Relaxed structures: amorphous Ge15As7Se64Te14

A learned potential made each cell by melting and quenching, and DFT then relaxed it at 0 K.

A cell of the glass, with its volume free (As6Ge15Se63Te14), relaxed in r2SCAN+rVV10:
98
Lattice="14.6267 0 0 0 14.6267 0 0 0 14.6267" pbc="T T T"
Se 5.205 1.721 0.099
Se 7.449 8.871 0.357
Te 6.611 14.405 1.038
Se 0.936 12.643 1.083
Te 3.555 12.921 1.067
As 6.312 10.67 1.396
Ge 9.245 3.56 1.533
Se 8.489 5.825 1.594
Se 1.318 1.716 1.656
Se 11.647 3.611 1.657
Se 9.814 14.556 1.854
Ge 3.688 1.853 1.975
Se 4.052 4.227 2.172
Se 11.455 8.784 2.287
Se 12.316 14.554 2.37
Se 0.218 7.302 2.661
Te 11.804 11.311 2.707
Se 8.144 11.374 2.837
Se 7.828 2.379 3.048
Se 4.834 9.698 3.134
Te 0.682 14.302 3.057
Se 0.478 5.022 3.303
Te 14.455 10.984 3.519
Te 12.148 2.154 3.641
Te 4.238 12.827 3.699
Se 4.457 0.89 4.013
Ge 12.937 7.928 3.981
Se 2.673 4.723 4.052
Se 8.522 9.425 4.111
Te 6.89 4.448 4.17
Se 12.11 5.958 4.977
Ge 6.336 9.541 5.004
As 9.839 6.678 5.353
Se 9.056 14.003 5.361
Se 13.491 9.625 5.542
Se 8.955 4.492 5.673
Te 1.421 1.414 5.79
Se 11.113 13.243 6.132
Se 5.89 7.565 6.242
Te 1.239 7.216 6.391
Se 6.172 11.433 6.499
Se 13.673 1.436 6.79
Se 6.302 1.206 7.23
Te 2.05 13.693 7.173
Se 13.532 3.738 7.308
Ge 8.513 0.391 7.437
Se 2.361 5.179 7.385
Se 9.79 6.724 7.761
Se 4.353 10.612 7.761
Se 10.063 2.098 8.026
Se 11.446 8.297 8.2
Ge 5.697 8.733 8.34
Se 1.577 8.902 8.255
As 10.575 12.133 8.277
Se 6.972 4.643 8.671
Se 0.664 4.182 8.776
Se 13.019 6.576 8.814
Se 8.518 13.153 8.913
Se 7.798 9.667 8.993
Se 12.265 13.548 9.256
Se 1.035 14.288 9.393
Ge 5.739 1.169 9.551
Ge 8.638 3.182 9.594
Se 3.843 2.56 9.73
Ge 14.597 8.031 9.815
Se 4.705 7.294 9.927
Se 4.837 13.752 10.352
Ge 6.753 6.194 10.46
Ge 2.916 0.511 10.581
Se 13.112 9.596 10.811
Se 7.604 1.536 10.949
Se 10.164 4.405 10.91
Te 8.489 8.109 10.913
Se 2.224 10.699 10.959
Se 1.315 6.967 11.433
Ge 11.86 13.031 11.523
Se 10.208 11.349 11.915
Te 14.542 3.656 12.102
Ge 0.136 10.678 12.092
Se 5.637 10.725 12.103
Se 14.604 1.171 12.499
Se 6.475 5.051 12.509
Se 11.06 0.341 12.669
Se 13.902 12.776 12.722
Ge 8.797 4.581 12.841
Se 2.275 0.657 12.858
As 5.935 8.538 13.099
As 3.428 10.817 13.09
As 0.068 7.345 13.455
Se 7.616 13.27 13.637
Se 8.714 2.568 14.054
Te 10.046 6.362 14.222
Se 3.747 8.725 14.23
Se 0.49 9.644 14.212
Se 10.823 11.417 14.262
Ge 9.917 13.636 14.306
Se 1.77 6.007 14.515
Se 0.068 4.38 14.569

A cell of the glass, with its volume free (As8Ge15Se65Te14), relaxed in r2SCAN+rVV10:
102
Lattice="14.7727 0 0 0 14.7727 0 0 0 14.7727" pbc="T T T"
Se 8.259 14.012 0.014
As 12.883 1.875 0.052
Te 2.909 7.886 0.244
Te 2.023 10.935 0.297
Se 14.246 10.265 0.425
Se 5.11 11.688 0.389
Se 0.065 3.288 0.51
Se 6.662 7.828 0.476
Se 12.896 6.184 1.054
Te 9.114 7.406 1.086
Se 5.219 1.224 1.287
Te 9.983 3.325 1.323
Ge 6.332 9.954 1.533
As 3.444 4.136 1.566
Se 1.503 14.71 1.791
Se 2.222 6.162 2.023
Ge 8.638 13.087 2.168
Ge 13.788 4.387 2.341
Se 8.462 10.704 2.315
Se 5.695 4.765 2.435
As 14.451 9.07 2.512
Se 11.026 13.409 2.543
Se 12.363 7.87 2.585
Te 9.213 5.474 3.003
Te 6.791 1.934 3.201
Se 4.639 9.587 3.189
Se 3.05 0.418 3.502
Se 12.32 2.868 3.506
As 4.03 12.928 3.745
Se 7.283 14.159 3.767
Se 13.642 10.712 4.094
Se 0.244 5.081 4.274
Se 6.035 8.024 4.35
Se 5.077 5.896 4.424
Se 11.215 14.42 4.63
Se 1.997 11.895 4.665
Se 10.598 10.488 5.15
Ge 13.242 3.971 5.406
Se 8.995 7.547 5.462
Te 4.516 2.468 5.713
Se 5.123 13.064 5.89
Te 0.052 9.482 6.01
Se 8.561 2.156 6.061
Te 8.308 9.879 6.247
Ge 10.958 12.581 6.158
Se 11.596 5.398 6.387
Ge 3.064 12.237 6.725
Se 6.719 3.322 6.886
As 8.38 6.068 7.293
Se 8.883 12.861 7.283
Se 13.912 2.793 7.367
Se 12.906 8.643 7.412
Se 12.91 12.656 7.537
Ge 8.817 0.429 7.721
Se 2.634 5.402 7.73
Te 2.823 2.81 7.819
Se 3.412 10.218 7.982
Se 1.818 13.656 8.134
Se 6.447 7.214 8.158
Ge 12.231 4.161 8.331
Se 11.002 0.726 8.63
Ge 12.781 10.605 8.761
Se 6.941 0.764 9.136
Se 9.765 6.887 9.097
Se 6.685 11.586 9.167
Se 10.623 2.861 9.533
As 1.513 6.264 9.656
Ge 4.373 11.444 9.751
Se 3.446 13.662 9.896
As 7.818 7.976 10.005
Se 0.034 10.514 10.041
Se 12.976 5.643 10.064
Se 10.848 10.489 10.162
Ge 7.255 13.545 10.421
Se 4.825 3.336 10.739
Te 7.252 4.131 10.886
Te 0.218 4.34 10.888
Se 9.445 13.769 11.323
Se 3.218 6.677 11.37
Se 4.205 10.06 11.691
Se 7.098 6.488 11.814
Te 13.118 14.568 11.857
Se 14.074 11.613 11.971
Se 5.564 13.703 12.103
Ge 12.028 10.39 12.217
Se 10.239 7.48 12.431
Se 12.572 2.345 12.482
Te 10.724 4.914 12.466
Se 7.86 10.501 12.807
Se 1.595 7.627 12.854
Se 12.491 8.158 12.868
Ge 5.705 11.447 12.873
Se 2.384 1.468 12.99
Ge 4.358 2.842 13.038
Ge 9.134 12.444 13.261
Se 2.045 12.879 13.411
Se 8.85 3.984 13.949
Se 6.281 1.844 13.999
Se 3.792 4.891 14.075
Se 11.115 11.496 14.116
Se 13.718 14.396 14.354
As 3.027 14.649 14.672

A cell of the glass, with its volume free (As6Ge15Se63Te14), relaxed in r2SCAN+rVV10:
98
Lattice="14.6826 0 0 0 14.6826 0 0 0 14.6826" pbc="T T T"
Se 12.482 7.18 0.175
Se 3.042 9.859 0.463
Te 13.983 3.571 0.609
Se 6.554 5.478 0.646
Se 10.241 0.236 1.399
Te 10.249 7.191 1.425
Se 10.828 11.034 1.425
Se 14.038 6.054 1.471
Se 6.741 11.206 1.473
Se 0.729 13.092 1.55
Se 1.788 3.781 1.796
Se 2.328 0.062 1.988
Ge 4.776 9.984 2.069
Ge 1.878 11.098 2.188
Se 13.644 2.052 2.696
As 2.933 6.972 2.68
Ge 11.251 1.741 2.913
As 10.832 9.219 2.937
Se 5.183 7.879 3.092
Se 0.182 9.705 3.102
Se 10.38 3.938 3.214
Te 12.317 12.442 3.156
Se 8.418 9.143 3.493
Se 3.712 11.466 3.626
Se 6.942 3.617 3.993
As 1.197 4.258 4.09
Se 4.81 2.555 4.177
Se 1.558 8.165 4.264
Se 3.309 5.432 4.509
Se 8.62 12.862 4.503
Te 5.646 0.205 4.766
Se 10.916 0.908 5.117
Te 8.6 7.203 5.126
Se 14.541 13.511 5.066
Te 10.831 11.731 5.334
Ge 10.981 3.275 5.443
Te 1.931 2.146 5.53
Se 14.189 1.214 5.58
Se 6.054 10.263 5.651
Se 13.076 3.995 6.064
Se 7.212 12.27 6.246
Ge 7.316 3.326 6.327
Te 11.193 7.575 6.282
Se 6.965 1.001 6.835
Se 6.997 8.473 6.849
Se 2.697 13.181 6.896
Se 9.447 4.021 7.11
Se 13.571 12.681 7.059
Se 5.831 4.592 7.741
Ge 0.919 12.608 8.35
Se 9.639 10.404 8.368
Se 10.404 8.133 8.578
Te 4.585 1.611 8.846
Se 0.414 4.057 8.759
As 12.645 4.133 8.786
Te 7.716 6.131 8.789
Te 4.365 13.531 8.797
Se 12.205 1.742 8.85
Se 1.237 10.438 9.268
Se 13.675 7.335 9.505
Se 2.896 6.753 9.813
Se 0.662 14.311 10.008
Se 8.684 14.616 9.969
Se 12.592 12.413 10.091
Ge 0.74 5.848 10.233
Se 6.471 7.843 10.246
Se 8.667 2.252 10.392
Te 6.86 11.48 10.47
Se 2.895 2.385 10.648
Te 10.316 11.384 10.582
Ge 14.162 10.725 10.839
Ge 11.066 2.253 10.871
Se 12.076 4.311 11.332
Se 13.164 8.625 11.387
Se 5.619 4.257 11.7
As 7.188 13.822 11.691
Se 2.773 7.997 11.82
As 4.754 2.043 12.103
Ge 1.174 13.588 12.204
Se 8.949 5.665 12.435
Se 5.417 10.688 12.426
Ge 7.417 7.473 12.467
Se 11.286 0.564 12.555
Se 0.432 5.451 12.572
Se 0.315 11.485 12.929
Se 3.429 13.673 12.998
Se 2.595 6.186 13.264
Se 8.861 9.19 13.259
Se 0.333 0.793 13.405
Ge 7.255 4.242 13.387
Se 8.606 12.875 13.479
Ge 7.315 10.891 13.859
Se 5.608 7.198 14.034
Se 7.754 2.068 14.195
Ge 10.15 1.773 14.261
Se 3.781 2.681 14.255
Ge 2.513 0.711 14.376
Te 11.08 4.096 14.623

A cell of the glass, with its volume free (As8Ge15Se65Te14), relaxed in r2SCAN+rVV10:
102
Lattice="14.8676 0 0 0 14.8676 0 0 0 14.8676" pbc="T T T"
Se 0.436 3.636 0.175
Se 7.146 9.357 0.224
Se 2.711 12.326 0.398
Se 3.453 1.242 0.544
Se 12.767 9.271 0.517
As 9.451 9.756 0.842
As 0.14 10.178 0.841
Se 7.445 0.293 1.376
Ge 2.297 3.075 1.523
Se 3.702 4.996 1.492
Te 5.012 12.162 1.575
Ge 2.255 14.367 1.582
Se 14.814 0.043 1.739
Se 9.836 3.442 1.731
As 12.063 2.492 1.881
Se 0.996 8.142 1.878
Se 8.898 11.468 2.474
Ge 9.084 1.378 2.659
Se 11.258 0.471 2.93
Se 14.766 11.369 2.995
Se 11.06 11.887 3.24
Se 4.945 4.43 3.411
As 6.651 14.397 3.592
Se 1.461 2.771 3.721
Se 10.532 8.205 3.837
Se 3.035 13.862 3.821
Ge 0.873 9.402 3.872
Se 4.604 0.714 4.085
As 3.996 7.62 4.216
Se 7.94 1.246 4.749
Se 3.054 9.8 4.748
Ge 3.002 4.231 4.773
Se 8.262 5.287 4.809
Ge 11.078 10.229 4.96
Se 2.111 6.417 5.142
Ge 8.934 7.477 5.443
Se 14.317 8.437 5.571
Se 7.013 8.945 5.726
Se 13.411 0.652 5.783
Se 11.029 3.608 5.939
Se 13.128 10.323 6.227
Se 5.288 7.428 6.251
Te 1.049 0.357 6.376
Se 9.496 11.075 6.54
Te 6.041 12.83 6.673
Se 14.649 4.367 6.772
Ge 12.97 2.678 6.943
Se 3.698 3.406 6.882
Te 7.495 4.509 7.074
Se 10.217 7.303 7.421
As 2.648 11.802 7.523
Se 3.884 13.858 7.626
Ge 1.586 3.435 8.015
Se 9.788 3.561 8.032
Ge 9.572 9.411 8.272
As 10.85 0.535 8.416
Te 7.668 14.151 8.521
Se 0.606 12.651 8.561
Se 12.255 13.384 8.66
Se 1.165 1.209 8.769
Se 7.33 9.38 9.076
Se 12.478 2.168 9.205
Te 2.628 8.571 9.415
Se 3.802 10.855 9.432
Se 12.205 5.589 9.749
Te 14.633 10.541 9.662
Se 2.125 4.756 9.918
Se 4.677 7.087 10.022
Se 11.105 9.807 10.023
Se 13.829 7.274 10.163
Te 10.666 12.347 10.413
Se 9.745 0.384 10.52
Se 6.732 4.805 10.548
Se 8.254 2.817 10.635
Se 10.215 6.456 10.642
Te 7.08 12.418 10.653
Te 3.807 1.876 11.006
Se 0.373 3.874 11.227
Te 7.844 9.172 11.627
Ge 14.515 6.004 12.045
Ge 2.08 8.911 12.04
Ge 5.531 8.037 12.064
Se 0.54 10.718 12.095
Te 13.352 13.809 12.111
Te 4.043 14.387 12.303
Se 6.592 14.181 12.418
Se 9.173 3.341 12.715
Ge 5.838 4.453 12.711
Se 0.603 0.293 12.754
Se 3.647 3.605 12.879
Se 4.106 9.788 12.865
Te 11.047 7.243 12.975
Se 1.54 6.94 13.212
As 12.281 10.614 13.431
Se 12.684 5.413 13.486
Se 9.915 11.088 13.774
Se 7.208 2.94 13.94
Se 5.694 6.52 13.874
Se 12.199 1.705 14.434
Se 13.133 12.648 14.411
Se 6.552 11.608 14.505
Ge 14.535 1.407 14.635

A cell of the glass, with its volume free (As6Ge15Se63Te14), relaxed in r2SCAN+rVV10:
98
Lattice="14.482 0 0 0 14.482 0 0 0 14.482" pbc="T T T"
Se 1.984 3.274 0.001
Te 10.012 8.3 0.027
Te 10.948 11.049 0.342
Se 9.583 1.709 0.607
Se 13.121 9.576 0.57
As 3.822 1.813 0.651
Se 13.481 1.576 0.844
Se 6.598 13.916 0.984
Se 0.657 7.028 1.411
Se 3.531 11.511 1.513
Ge 2.091 13.433 1.469
Se 4.969 3.691 1.684
Te 3.128 6.597 1.894
As 0.498 10.461 1.868
Se 12.307 4.532 2.022
Se 6.785 8.192 1.977
Se 9.205 7.706 2.296
Se 5.601 12.32 2.34
Se 14.432 12.773 2.27
Se 2.872 0.828 2.663
Se 9.637 11.205 2.677
Se 6.687 2.529 2.857
As 10.5 13.358 3.271
Te 11.217 2.813 3.637
Te 11.899 6.487 3.634
Ge 14.324 7.462 3.658
Te 2.646 4.837 3.952
Se 14.25 9.81 4.064
Ge 6.276 8.551 4.232
Se 3.984 9.124 4.176
Se 8.421 14.137 4.241
Se 11.688 12.547 5.25
Te 6.195 3.069 5.284
Se 1.284 6.505 5.314
Se 7.373 10.363 5.355
Se 14.326 1.069 5.467
Se 6.325 6.57 5.571
Te 12.967 3.206 5.701
Se 9.461 1.072 5.799
Se 8.624 6.178 5.854
Se 4.868 1.016 6.024
Ge 4.016 10.326 6.204
Se 3.375 12.638 6.231
Te 10.849 9.229 6.293
Se 12.986 8.078 6.64
Ge 10.613 13.796 6.949
Se 14.162 12.328 6.985
Se 2.078 9.475 7.246
Se 6.119 9.998 7.333
Te 2.54 2.476 7.434
Se 6.594 14.46 7.445
Se 9.276 7.626 7.589
As 14.261 0.123 7.721
Ge 1.801 11.757 7.801
Se 9.086 12.405 8.162
Se 12.023 0.401 8.504
Se 0.579 3.9 8.532
Se 3.587 6.22 8.459
Se 6.315 3.677 8.666
Te 10.791 10.682 8.92
Ge 3.989 3.94 8.982
Te 5.598 13.205 9.329
Se 13.844 9.631 9.352
Se 9.18 1.95 9.543
Se 12.053 4.699 9.501
Se 0.578 7.646 9.656
Se 6.99 6.791 9.978
Se 4.094 9.396 10.053
Se 2.081 12.479 10.075
Ge 7.017 2.239 10.44
Ge 4.662 7.127 10.362
Ge 13.361 6.318 10.647
Ge 1.009 3.584 10.852
As 10.276 5.642 10.885
Ge 0.323 11.123 11.038
Se 5.594 0.533 11.197
Se 3.387 3.579 11.263
Se 11.536 7.66 11.348
Se 0.038 1.481 11.373
Se 10.306 1.19 11.49
Se 8.018 10.123 11.458
Se 11.131 11.449 11.749
Se 13.125 12.683 11.804
Se 7.929 7.779 11.873
Ge 3.609 9.983 12.279
Se 0.122 5.202 12.353
Se 7.198 3.463 12.484
Se 3.916 6.376 12.509
Se 4.84 11.998 12.572
Se 1.329 10.013 12.899
Ge 9.439 2.839 12.978
Se 10.723 4.813 13.141
As 6.771 10.785 13.425
Ge 0.689 1.447 13.644
Se 1.995 13.952 13.62
Se 4.593 8.359 13.697
Te 8.232 12.944 13.65
Te 11.531 0.204 14.38

A cell of the glass, with its volume free (As8Ge15Se65Te14), relaxed in r2SCAN+rVV10:
102
Lattice="14.5809 0 0 0 14.5809 0 0 0 14.5809" pbc="T T T"
Se 1.823 7.884 0.663
Te 3.469 14.182 0.656
Se 7.228 12.905 0.755
Ge 0.665 5.822 1.081
Se 12.876 5.991 1.181
Se 10.342 14.187 1.478
Se 6.135 7.411 1.554
Se 7.108 1.9 1.704
Se 5.852 9.764 1.731
Se 1.296 1.495 1.82
Se 13.039 9.756 1.924
Ge 12.583 0.289 1.984
Te 7.383 4.399 2.024
Te 3.133 3.227 2.096
Se 9.712 9.885 2.063
Se 10.597 3.372 2.389
Ge 0.686 9.013 2.399
Ge 9.273 1.414 2.646
Se 2.046 10.864 3.032
Se 1.604 4.956 3.103
Se 12.533 2.314 3.238
Ge 7.672 10.086 3.273
Se 13.806 13.335 3.404
Ge 1.081 0.201 3.868
Ge 5.873 7.084 3.895
Ge 12.596 8.674 4
Se 10.779 7.163 4.156
Se 0.097 7.504 4.187
Se 7.525 12.236 4.344
Se 3.202 13.716 4.263
Se 6.286 4.797 4.375
Se 3.675 7.92 4.454
As 9.804 13.068 4.542
Se 9.092 0.749 4.923
Se 4.34 1.082 4.966
Se 7.356 8.535 5.06
Se 12.277 10.527 5.475
Te 1.415 10.741 5.525
Se 0.595 1.662 5.692
Se 2.86 4.309 5.879
Se 13.226 4.436 5.894
Ge 11.505 6.051 6.098
Ge 3.319 6.567 6.403
Te 4.033 10.403 6.373
Se 9.734 4.59 6.661
As 11.544 2.944 6.789
Se 13.656 0.33 6.942
Se 10.486 13.079 6.936
As 4.795 0.616 7.308
Se 5.976 2.715 7.317
Se 5.479 6.359 7.458
Se 1.475 7.579 7.502
Se 6.748 12.101 7.483
Ge 11.685 9.538 7.563
Se 12.451 7.338 7.857
As 3.855 3.763 8.054
Se 9.377 9.486 8.113
Ge 8.977 11.818 8.187
Se 3.421 12.223 8.301
Se 2.875 1.594 8.478
Se 0.161 11.253 8.565
Se 8.789 1.546 9.023
Se 14.542 14.21 8.981
Te 5.645 8.33 9.062
Se 12.049 3.149 9.19
Se 12.597 10.79 9.367
As 11.089 0.955 9.49
Ge 5.489 12.299 9.496
Se 1.797 6.863 9.699
Se 1.111 4.576 9.783
Se 6.668 4.493 10.452
Te 1.849 10.394 10.549
Se 9.229 12.468 10.451
Se 5.661 14.435 10.546
Ge 8.032 14.551 10.618
Te 14.464 1.624 10.82
Se 9.197 6.987 10.781
Te 3.338 3.723 11.121
Se 6.213 10.706 11.21
As 8.957 4.644 11.337
Te 5.634 7.079 11.675
Se 12.833 6.354 11.95
Se 1.412 14.449 12.019
Se 5.953 2.981 12.088
Te 11.245 1.078 12.16
Te 0.015 9.527 12.373
Se 3.46 5.875 12.502
Te 4.285 9.596 12.495
Ge 10.742 7.282 12.569
Se 8.7 0.843 12.714
Se 3.145 1.07 13.165
Se 10.876 9.59 13.173
Te 12.777 12.944 13.194
Se 8.002 4.954 13.558
As 12.897 4.675 13.743
Se 0.77 4.344 13.814
Se 8.684 12.055 13.751
Se 0.117 11.351 14.129
As 8.775 9.698 14.399
Se 13.778 0.317 14.466
Se 9.937 6.042 14.464
Se 5.057 12.341 14.464
